Relaxed surfaces of MnFe14Ge (Cmmm)

Miller indices refer to the conventional cell with roughly a = 5.7 Å, b = 8.1 Å, c = 8.1 Å. A slab's termination, or an adsorbate's site, needn't be the most stable one. Unless it was free, the lattice is the bulk crystal's, which may come from another functional.

A (001) slab (28 Fe, 2 Ge and 2 Mn atoms, net moment 72.2 μB), relaxed in RPBE with the first 16 atoms held:
32
Lattice="4.9926 0 0 -1.6768 4.7026 0 0 0 28.5627" pbc="T T F"
Fe 0.83 1.177 5.906
Fe 3.324 1.176 5.907
Fe -0.009 3.526 5.907
Fe 2.486 3.526 5.906
Fe 0 0 7.923
Fe 2.496 0 7.931
Fe -0.838 2.351 7.931
Fe 1.658 2.351 7.931
Fe 0.817 1.159 9.949
Fe 2.499 3.543 9.949
Fe 3.32 1.18 9.982
Fe -0.004 3.523 9.982
Mn 0 0 12.015
Fe 2.496 0 12.015
Fe -0.838 2.351 12.015
Ge 1.658 2.351 12.015
Fe 3.32 1.18 14.042
Fe -0.004 3.523 14.042
Fe 0.818 1.16 14.086
Fe 2.498 3.543 14.086
Fe 0 0 16.089
Fe 2.496 0 16.083
Fe -0.838 2.351 16.083
Fe 1.658 2.351 16.093
Fe 0.839 1.189 18.127
Fe 3.334 1.169 18.124
Fe -0.019 3.533 18.124
Fe 2.477 3.513 18.127
Fe 2.496 0 20.074
Fe -0.838 2.351 20.074
Mn 0 0 20.248
Ge 1.658 2.351 20.359

A (001) slab with H added as an adsorbate (84 Fe, 6 Ge, 1 H and 6 Mn atoms, net moment 216 μB), relaxed in RPBE with the first 48 atoms held:
97
Lattice="-6.6694 4.7026 0 -1.639 -9.4052 0 0 0 28.5627" pbc="T T F"
Ge -6.651 -2.351 5.697
Ge -1.658 -2.351 5.697
Ge -3.335 2.351 5.697
Mn -3.316 -4.703 5.806
Mn -4.993 0 5.806
Mn 0 0 5.806
Fe -2.477 -7.054 5.98
Fe -5.812 -4.703 5.98
Fe -0.819 -4.703 5.98
Fe -4.154 -2.351 5.98
Fe -2.496 0 5.98
Fe -5.831 2.351 5.98
Fe -4.155 -5.893 7.93
Fe -1.658 -5.872 7.93
Fe -7.469 -3.513 7.93
Fe -4.974 -3.533 7.93
Fe -2.477 -3.513 7.93
Fe -5.832 -1.19 7.93
Fe -3.335 -1.169 7.93
Fe -0.839 -1.19 7.93
Fe -6.651 1.169 7.93
Fe -4.154 1.19 7.93
Fe -1.658 1.169 7.93
Fe -5.011 3.533 7.93
Fe -2.477 -7.054 9.969
Fe -5.812 -4.703 9.969
Fe -3.316 -4.703 9.969
Fe -0.819 -4.703 9.969
Fe -6.651 -2.351 9.969
Fe -4.154 -2.351 9.969
Fe -1.658 -2.351 9.969
Fe -4.993 0 9.969
Fe -2.496 0 9.969
Fe 0 0 9.969
Fe -5.831 2.351 9.969
Fe -3.335 2.351 9.969
Fe -4.133 -5.862 11.982
Fe -1.643 -5.882 12.015
Fe -7.491 -3.543 11.982
Fe -4.989 -3.523 12.015
Fe -2.499 -3.543 11.982
Fe -5.81 -1.159 11.982
Fe -3.32 -1.18 12.015
Fe -0.817 -1.159 11.982
Fe -6.665 1.18 12.015
Fe -4.175 1.159 11.982
Fe -1.673 1.18 12.015
Fe -4.997 3.523 12.015
Fe -2.477 -7.055 14.049
Fe -5.811 -4.704 14.045
Ge -6.651 -2.352 14.045
Fe -4.153 -2.352 14.048
Ge -1.656 -2.353 14.045
Fe -7.488 -0.001 14.048
Fe -2.495 -0.001 14.046
Fe -5.83 2.352 14.048
Ge -3.334 2.35 14.046
Mn -3.315 -4.704 14.051
Mn -4.991 0 14.051
Mn -6.668 4.702 14.053
Fe -3.307 -8.228 16.082
Fe -4.134 -5.865 16.114
Fe -1.644 -5.884 16.079
Fe -7.488 -3.543 16.115
Fe -4.986 -3.526 16.078
Fe -2.496 -3.543 16.114
Fe -5.809 -1.163 16.114
Fe -3.32 -1.178 16.078
Fe -0.817 -1.161 16.114
Fe -6.661 1.178 16.079
Fe -4.172 1.159 16.115
Fe -4.999 3.523 16.082
Fe -2.469 -7.048 18.14
Fe -5.81 -4.705 18.133
Fe -3.315 -4.702 18.135
Fe -6.647 -2.354 18.134
Fe -4.151 -2.353 18.133
Fe -1.657 -2.352 18.129
Fe -7.485 -0.003 18.123
Fe -4.989 -0.001 18.141
Fe -2.494 -0.001 18.133
Fe -5.834 2.343 18.139
Fe -3.332 2.35 18.13
Fe -6.667 4.701 18.137
Fe -2.483 -3.528 20.148
Fe -5.799 -1.193 20.148
Fe -3.299 -8.226 20.154
Fe -4.148 -5.882 20.154
Fe -1.644 -5.87 20.176
Fe -7.482 -3.528 20.155
Fe -4.98 -3.533 20.154
Fe -3.317 -1.178 20.155
Fe -0.827 -1.171 20.155
Fe -6.668 1.173 20.175
Fe -4.162 1.181 20.154
Fe -5 3.518 20.154
H -1.275 -4.374 21.144

A (001) slab with H added as an adsorbate (84 Fe, 6 Ge, 1 H and 6 Mn atoms, net moment 215.7 μB), relaxed in RPBE with the first 48 atoms held:
97
Lattice="-6.6694 4.7026 0 -1.639 -9.4052 0 0 0 28.5627" pbc="T T F"
Fe -4.146 -5.879 5.906
Fe -1.648 -5.879 5.907
Fe -7.479 -3.526 5.906
Fe -4.984 -3.526 5.907
Fe -2.486 -3.526 5.906
Fe -5.822 -1.177 5.906
Fe -3.324 -1.176 5.907
Fe -0.83 -1.177 5.906
Fe -6.661 1.176 5.907
Fe -4.163 1.177 5.906
Fe -1.668 1.176 5.907
Fe -5.001 3.526 5.907
Fe -2.477 -7.054 7.931
Fe -5.812 -4.703 7.931
Fe -3.316 -4.703 7.923
Fe -0.819 -4.703 7.931
Fe -6.651 -2.351 7.931
Fe -4.154 -2.351 7.931
Fe -1.658 -2.351 7.931
Fe -4.993 0 7.923
Fe -2.496 0 7.931
Fe 0 0 7.923
Fe -5.831 2.351 7.931
Fe -3.335 2.351 7.931
Fe -4.133 -5.862 9.949
Fe -7.491 -3.543 9.949
Fe -2.499 -3.543 9.949
Fe -5.81 -1.159 9.949
Fe -0.817 -1.159 9.949
Fe -4.175 1.159 9.949
Fe -1.643 -5.882 9.982
Fe -4.989 -3.523 9.982
Fe -3.32 -1.18 9.982
Fe -6.665 1.18 9.982
Fe -1.673 1.18 9.982
Fe -4.997 3.523 9.982
Fe -2.477 -7.054 12.015
Fe -5.812 -4.703 12.015
Mn -3.316 -4.703 12.015
Fe -0.819 -4.703 12.015
Ge -6.651 -2.351 12.015
Fe -4.154 -2.351 12.015
Ge -1.658 -2.351 12.015
Mn -4.993 0 12.015
Fe -2.496 0 12.015
Mn 0 0 12.015
Fe -5.831 2.351 12.015
Ge -3.335 2.351 12.015
Fe -1.643 -5.882 14.043
Fe -4.99 -3.522 14.042
Fe -3.32 -1.179 14.043
Fe -6.667 1.18 14.042
Fe -1.675 1.181 14.042
Fe -4.997 3.523 14.042
Fe -4.134 -5.861 14.085
Fe -7.492 -3.541 14.085
Fe -2.499 -3.542 14.085
Fe -5.811 -1.159 14.085
Fe -0.819 -1.159 14.085
Fe -4.176 1.16 14.085
Fe -2.478 -7.051 16.082
Fe -5.814 -4.701 16.081
Fe -3.318 -4.701 16.088
Fe -0.823 -4.704 16.086
Fe -1.66 -2.352 16.09
Fe -6.651 -2.349 16.09
Fe -4.154 -2.347 16.086
Fe -4.995 0.001 16.088
Fe -2.499 -0.001 16.082
Fe -0.002 0.002 16.085
Fe -5.833 2.353 16.081
Fe -3.336 2.352 16.092
Fe -4.153 -5.884 18.116
Fe -1.665 -5.88 18.142
Fe -7.471 -3.513 18.112
Fe -4.978 -3.525 18.123
Fe -2.483 -3.513 18.12
Fe -5.833 -1.184 18.12
Fe -3.329 -1.159 18.142
Fe -0.84 -1.189 18.112
Fe -6.66 1.17 18.123
Fe -4.161 1.186 18.116
Fe -1.666 1.175 18.12
Fe -5.01 3.533 18.124
Fe -2.507 -7.068 20.14
Fe -5.824 -4.68 20.078
Fe -0.843 -4.702 20.087
Fe -4.163 -2.329 20.087
Fe -2.493 0.032 20.14
Fe -5.856 2.355 20.078
Mn -3.33 -4.697 20.233
Mn -5.002 0.011 20.233
Mn -6.656 4.693 20.171
Ge -6.666 -2.341 20.332
Ge -1.673 -2.34 20.332
Ge -3.39 2.391 20.293
H -1.21 0.853 21.1

A (001) slab with H added as an adsorbate (84 Fe, 6 Ge, 1 H and 6 Mn atoms, net moment 216 μB), relaxed in RPBE with the first 48 atoms held:
97
Lattice="-6.6694 4.7026 0 -1.639 -9.4052 0 0 0 28.5627" pbc="T T F"
Ge -6.651 -2.351 5.697
Ge -1.658 -2.351 5.697
Ge -3.335 2.351 5.697
Mn -3.316 -4.703 5.806
Mn -4.993 0 5.806
Mn 0 0 5.806
Fe -2.477 -7.054 5.98
Fe -5.812 -4.703 5.98
Fe -0.819 -4.703 5.98
Fe -4.154 -2.351 5.98
Fe -2.496 0 5.98
Fe -5.831 2.351 5.98
Fe -4.155 -5.893 7.93
Fe -1.658 -5.872 7.93
Fe -7.469 -3.513 7.93
Fe -4.974 -3.533 7.93
Fe -2.477 -3.513 7.93
Fe -5.832 -1.19 7.93
Fe -3.335 -1.169 7.93
Fe -0.839 -1.19 7.93
Fe -6.651 1.169 7.93
Fe -4.154 1.19 7.93
Fe -1.658 1.169 7.93
Fe -5.011 3.533 7.93
Fe -2.477 -7.054 9.969
Fe -5.812 -4.703 9.969
Fe -3.316 -4.703 9.969
Fe -0.819 -4.703 9.969
Fe -6.651 -2.351 9.969
Fe -4.154 -2.351 9.969
Fe -1.658 -2.351 9.969
Fe -4.993 0 9.969
Fe -2.496 0 9.969
Fe 0 0 9.969
Fe -5.831 2.351 9.969
Fe -3.335 2.351 9.969
Fe -4.133 -5.862 11.982
Fe -1.643 -5.882 12.015
Fe -7.491 -3.543 11.982
Fe -4.989 -3.523 12.015
Fe -2.499 -3.543 11.982
Fe -5.81 -1.159 11.982
Fe -3.32 -1.18 12.015
Fe -0.817 -1.159 11.982
Fe -6.665 1.18 12.015
Fe -4.175 1.159 11.982
Fe -1.673 1.18 12.015
Fe -4.997 3.523 12.015
Fe -2.48 -7.053 14.047
Fe -5.814 -4.702 14.047
Fe -0.823 -4.701 14.047
Ge -6.653 -2.35 14.046
Fe -4.157 -2.351 14.047
Ge -1.66 -2.35 14.045
Fe -2.499 0 14.046
Fe -5.833 2.353 14.046
Ge -3.338 2.351 14.045
Mn -3.319 -4.702 14.052
Mn -4.995 0.001 14.053
Mn -0.003 0.001 14.053
Fe -4.139 -5.861 16.112
Fe -1.65 -5.879 16.078
Fe -7.495 -3.541 16.115
Fe -4.99 -3.524 16.08
Fe -2.503 -3.541 16.112
Fe -5.815 -1.159 16.115
Fe -3.326 -1.178 16.079
Fe -0.823 -1.158 16.118
Fe -6.669 1.18 16.078
Fe -4.18 1.161 16.118
Fe -1.676 1.18 16.078
Fe -5.002 3.526 16.079
Fe -1.641 -9.4 18.147
Fe -2.485 -7.051 18.13
Fe -5.817 -4.703 18.134
Fe -3.32 -4.703 18.141
Fe -0.828 -4.7 18.129
Fe -6.655 -2.351 18.123
Fe -4.158 -2.351 18.134
Fe -1.664 -2.35 18.134
Fe -5.001 -0.005 18.147
Fe -2.502 0.001 18.129
Fe -5.836 2.352 18.129
Fe -3.341 2.352 18.135
Fe -4.974 -3.538 20.149
Fe -4.151 -5.881 20.154
Fe -1.649 -5.883 20.152
Fe -7.487 -3.518 20.169
Fe -2.49 -3.526 20.154
Fe -5.836 -1.178 20.167
Fe -3.331 -1.169 20.158
Fe -0.829 -1.172 20.155
Fe -6.667 1.185 20.155
Fe -4.172 1.169 20.155
Fe -1.682 1.173 20.156
Fe -5.015 3.524 20.158
H -7.088 -2.046 21.144

A (001) slab (84 Fe, 6 Ge and 6 Mn atoms, net moment 216.4 μB), relaxed in RPBE with the first 48 atoms held:
96
Lattice="-6.6694 4.7026 0 -1.639 -9.4052 0 0 0 28.5627" pbc="T T F"
Ge -6.651 -2.351 5.697
Ge -1.658 -2.351 5.697
Ge -3.335 2.351 5.697
Mn -3.316 -4.703 5.806
Mn -4.993 0 5.806
Mn 0 0 5.806
Fe -2.477 -7.054 5.98
Fe -5.812 -4.703 5.98
Fe -0.819 -4.703 5.98
Fe -4.154 -2.351 5.98
Fe -2.496 0 5.98
Fe -5.831 2.351 5.98
Fe -4.155 -5.893 7.93
Fe -1.658 -5.872 7.93
Fe -7.469 -3.513 7.93
Fe -4.974 -3.533 7.93
Fe -2.477 -3.513 7.93
Fe -5.832 -1.19 7.93
Fe -3.335 -1.169 7.93
Fe -0.839 -1.19 7.93
Fe -6.651 1.169 7.93
Fe -4.154 1.19 7.93
Fe -1.658 1.169 7.93
Fe -5.011 3.533 7.93
Fe -2.477 -7.054 9.969
Fe -5.812 -4.703 9.969
Fe -3.316 -4.703 9.969
Fe -0.819 -4.703 9.969
Fe -6.651 -2.351 9.969
Fe -4.154 -2.351 9.969
Fe -1.658 -2.351 9.969
Fe -4.993 0 9.969
Fe -2.496 0 9.969
Fe 0 0 9.969
Fe -5.831 2.351 9.969
Fe -3.335 2.351 9.969
Fe -4.133 -5.862 11.982
Fe -1.643 -5.882 12.015
Fe -7.491 -3.543 11.982
Fe -4.989 -3.523 12.015
Fe -2.499 -3.543 11.982
Fe -5.81 -1.159 11.982
Fe -3.32 -1.18 12.015
Fe -0.817 -1.159 11.982
Fe -6.665 1.18 12.015
Fe -4.175 1.159 11.982
Fe -1.673 1.18 12.015
Fe -4.997 3.523 12.015
Fe -2.478 -7.054 14.047
Fe -5.812 -4.702 14.047
Fe -0.82 -4.702 14.047
Ge -6.651 -2.351 14.045
Fe -4.155 -2.351 14.047
Ge -1.658 -2.351 14.045
Fe -2.497 0 14.047
Fe -5.831 2.352 14.047
Ge -3.335 2.351 14.045
Mn -3.316 -4.702 14.051
Mn -4.993 0 14.051
Mn 0 0 14.051
Fe -4.136 -5.863 16.114
Fe -1.646 -5.88 16.078
Fe -7.491 -3.541 16.114
Fe -4.987 -3.524 16.078
Fe -2.498 -3.541 16.114
Fe -5.812 -1.161 16.114
Fe -3.323 -1.177 16.078
Fe -0.82 -1.161 16.114
Fe -6.664 1.178 16.078
Fe -4.175 1.162 16.114
Fe -1.672 1.178 16.078
Fe -5 3.525 16.078
Fe -2.479 -7.053 18.13
Fe -5.813 -4.702 18.13
Fe -3.317 -4.702 18.138
Fe -0.821 -4.702 18.13
Fe -6.652 -2.351 18.131
Fe -4.155 -2.351 18.13
Fe -1.659 -2.351 18.131
Fe -4.994 0 18.138
Fe -2.498 0 18.13
Fe -0.001 0.001 18.138
Fe -5.832 2.352 18.13
Fe -3.336 2.352 18.131
Fe -4.146 -5.878 20.154
Fe -1.649 -5.878 20.152
Fe -7.48 -3.526 20.154
Fe -4.986 -3.526 20.152
Fe -2.488 -3.526 20.154
Fe -5.823 -1.176 20.154
Fe -3.326 -1.176 20.153
Fe -0.831 -1.175 20.153
Fe -6.662 1.177 20.153
Fe -4.165 1.177 20.153
Fe -1.67 1.177 20.153
Fe -5.003 3.527 20.153

A (001) slab with CH3 added as an adsorbate (1 C, 84 Fe, 6 Ge, 3 H and 6 Mn atoms, net moment 215.1 μB), relaxed in RPBE with the first 48 atoms held:
100
Lattice="-6.6694 4.7026 0 -1.639 -9.4052 0 0 0 28.5627" pbc="T T F"
Fe -4.146 -5.879 5.906
Fe -1.648 -5.879 5.907
Fe -7.479 -3.526 5.906
Fe -4.984 -3.526 5.907
Fe -2.486 -3.526 5.906
Fe -5.822 -1.177 5.906
Fe -3.324 -1.176 5.907
Fe -0.83 -1.177 5.906
Fe -6.661 1.176 5.907
Fe -4.163 1.177 5.906
Fe -1.668 1.176 5.907
Fe -5.001 3.526 5.907
Fe -2.477 -7.054 7.931
Fe -5.812 -4.703 7.931
Fe -3.316 -4.703 7.923
Fe -0.819 -4.703 7.931
Fe -6.651 -2.351 7.931
Fe -4.154 -2.351 7.931
Fe -1.658 -2.351 7.931
Fe -4.993 0 7.923
Fe -2.496 0 7.931
Fe 0 0 7.923
Fe -5.831 2.351 7.931
Fe -3.335 2.351 7.931
Fe -4.133 -5.862 9.949
Fe -7.491 -3.543 9.949
Fe -2.499 -3.543 9.949
Fe -5.81 -1.159 9.949
Fe -0.817 -1.159 9.949
Fe -4.175 1.159 9.949
Fe -1.643 -5.882 9.982
Fe -4.989 -3.523 9.982
Fe -3.32 -1.18 9.982
Fe -6.665 1.18 9.982
Fe -1.673 1.18 9.982
Fe -4.997 3.523 9.982
Fe -2.477 -7.054 12.015
Fe -5.812 -4.703 12.015
Mn -3.316 -4.703 12.015
Fe -0.819 -4.703 12.015
Ge -6.651 -2.351 12.015
Fe -4.154 -2.351 12.015
Ge -1.658 -2.351 12.015
Mn -4.993 0 12.015
Fe -2.496 0 12.015
Mn 0 0 12.015
Fe -5.831 2.351 12.015
Ge -3.335 2.351 12.015
Fe -6.644 -5.875 14.045
Fe -1.651 -5.876 14.042
Fe -4.998 -3.517 14.043
Fe -3.329 -1.174 14.045
Fe -6.674 1.186 14.043
Fe -1.682 1.185 14.043
Fe -4.143 -5.856 14.086
Fe -7.499 -3.537 14.085
Fe -2.507 -3.536 14.086
Fe -5.819 -1.154 14.085
Fe -0.827 -1.154 14.085
Fe -4.183 1.167 14.085
Fe -2.494 -7.043 16.081
Fe -5.827 -4.691 16.09
Fe -3.332 -4.691 16.087
Fe -0.835 -4.691 16.081
Fe -6.665 -2.341 16.09
Fe -4.17 -2.341 16.09
Fe -1.672 -2.341 16.092
Fe -5.008 0.011 16.087
Fe -2.515 0.005 16.09
Fe -0.015 0.011 16.087
Fe -5.842 2.367 16.09
Fe -3.349 2.361 16.092
Fe -4.171 -5.87 18.116
Fe -1.673 -5.861 18.123
Fe -7.497 -3.509 18.109
Fe -5.004 -3.512 18.138
Fe -2.503 -3.505 18.116
Fe -5.844 -1.165 18.109
Fe -0.857 -1.168 18.114
Fe -6.675 1.19 18.125
Fe -4.18 1.199 18.114
Fe -1.686 1.185 18.125
Fe -6.659 -5.847 18.151
Fe -3.361 -1.169 18.151
Fe -2.534 -7.018 20.075
Fe -0.872 -4.661 20.075
Fe -2.543 0.014 20.087
Fe -5.859 2.39 20.087
Mn -1.665 -9.373 20.221
Fe -5.818 -4.651 20.171
Mn -3.355 -4.675 20.176
Fe -4.205 -2.363 20.171
Ge -6.735 -2.292 20.245
Mn -5.032 0.014 20.221
Ge -1.682 -2.311 20.307
Ge -3.381 2.361 20.307
C -4.427 -3.919 21.874
H -5.385 -4.324 22.274
H -4.367 -2.881 22.274
H -3.619 -4.489 22.384

A (001) slab with CH3 added as an adsorbate (1 C, 84 Fe, 6 Ge, 3 H and 6 Mn atoms, net moment 215.6 μB), relaxed in RPBE with the first 48 atoms held:
100
Lattice="-6.6694 4.7026 0 -1.639 -9.4052 0 0 0 28.5627" pbc="T T F"
Ge -6.651 -2.351 5.697
Ge -1.658 -2.351 5.697
Ge -3.335 2.351 5.697
Mn -3.316 -4.703 5.806
Mn -4.993 0 5.806
Mn 0 0 5.806
Fe -2.477 -7.054 5.98
Fe -5.812 -4.703 5.98
Fe -0.819 -4.703 5.98
Fe -4.154 -2.351 5.98
Fe -2.496 0 5.98
Fe -5.831 2.351 5.98
Fe -4.155 -5.893 7.93
Fe -1.658 -5.872 7.93
Fe -7.469 -3.513 7.93
Fe -4.974 -3.533 7.93
Fe -2.477 -3.513 7.93
Fe -5.832 -1.19 7.93
Fe -3.335 -1.169 7.93
Fe -0.839 -1.19 7.93
Fe -6.651 1.169 7.93
Fe -4.154 1.19 7.93
Fe -1.658 1.169 7.93
Fe -5.011 3.533 7.93
Fe -2.477 -7.054 9.969
Fe -5.812 -4.703 9.969
Fe -3.316 -4.703 9.969
Fe -0.819 -4.703 9.969
Fe -6.651 -2.351 9.969
Fe -4.154 -2.351 9.969
Fe -1.658 -2.351 9.969
Fe -4.993 0 9.969
Fe -2.496 0 9.969
Fe 0 0 9.969
Fe -5.831 2.351 9.969
Fe -3.335 2.351 9.969
Fe -4.133 -5.862 11.982
Fe -1.643 -5.882 12.015
Fe -7.491 -3.543 11.982
Fe -4.989 -3.523 12.015
Fe -2.499 -3.543 11.982
Fe -5.81 -1.159 11.982
Fe -3.32 -1.18 12.015
Fe -0.817 -1.159 11.982
Fe -6.665 1.18 12.015
Fe -4.175 1.159 11.982
Fe -1.673 1.18 12.015
Fe -4.997 3.523 12.015
Ge -4.971 -7.054 14.044
Fe -2.476 -7.055 14.049
Fe -5.811 -4.703 14.048
Ge -6.651 -2.353 14.045
Fe -4.154 -2.352 14.045
Ge -1.657 -2.352 14.044
Fe -7.487 -0.001 14.049
Fe -2.495 -0.001 14.049
Fe -5.83 2.349 14.044
Mn -3.315 -4.704 14.05
Mn -4.991 -0.002 14.052
Mn -6.668 4.702 14.051
Fe -4.131 -5.865 16.114
Fe -1.642 -5.884 16.082
Fe -7.486 -3.545 16.115
Fe -4.983 -3.526 16.076
Fe -2.495 -3.544 16.111
Fe -5.807 -1.163 16.111
Fe -3.317 -1.178 16.081
Fe -0.814 -1.164 16.112
Fe -6.661 1.172 16.081
Fe -4.171 1.158 16.11
Fe -1.667 1.176 16.083
Fe -4.995 3.521 16.075
Fe -2.471 -7.059 18.14
Fe -8.303 -4.704 18.135
Fe -5.811 -4.703 18.131
Fe -3.31 -4.705 18.135
Fe -0.821 -4.718 18.14
Fe -6.648 -2.356 18.128
Fe -4.148 -2.353 18.128
Fe -1.654 -2.358 18.122
Fe -4.986 -0.002 18.128
Fe -2.485 0.006 18.141
Fe -5.828 2.345 18.128
Fe -3.332 2.347 18.128
Fe -4.176 -5.859 20.123
Fe -4.979 -3.521 20.147
Fe -2.473 -3.531 20.149
Fe -5.803 -1.176 20.129
Fe -0.824 -1.195 20.13
Fe -4.155 1.165 20.149
Fe -5.005 3.517 20.146
Fe -3.287 -8.237 20.188
Fe -1.632 -5.897 20.189
Fe -7.476 -3.531 20.178
Fe -3.313 -1.17 20.159
Fe -6.664 1.162 20.158
C -1.987 -7.392 21.837
H -2.962 -7.783 22.223
H -1.945 -6.346 22.232
H -7.875 -3.246 22.391
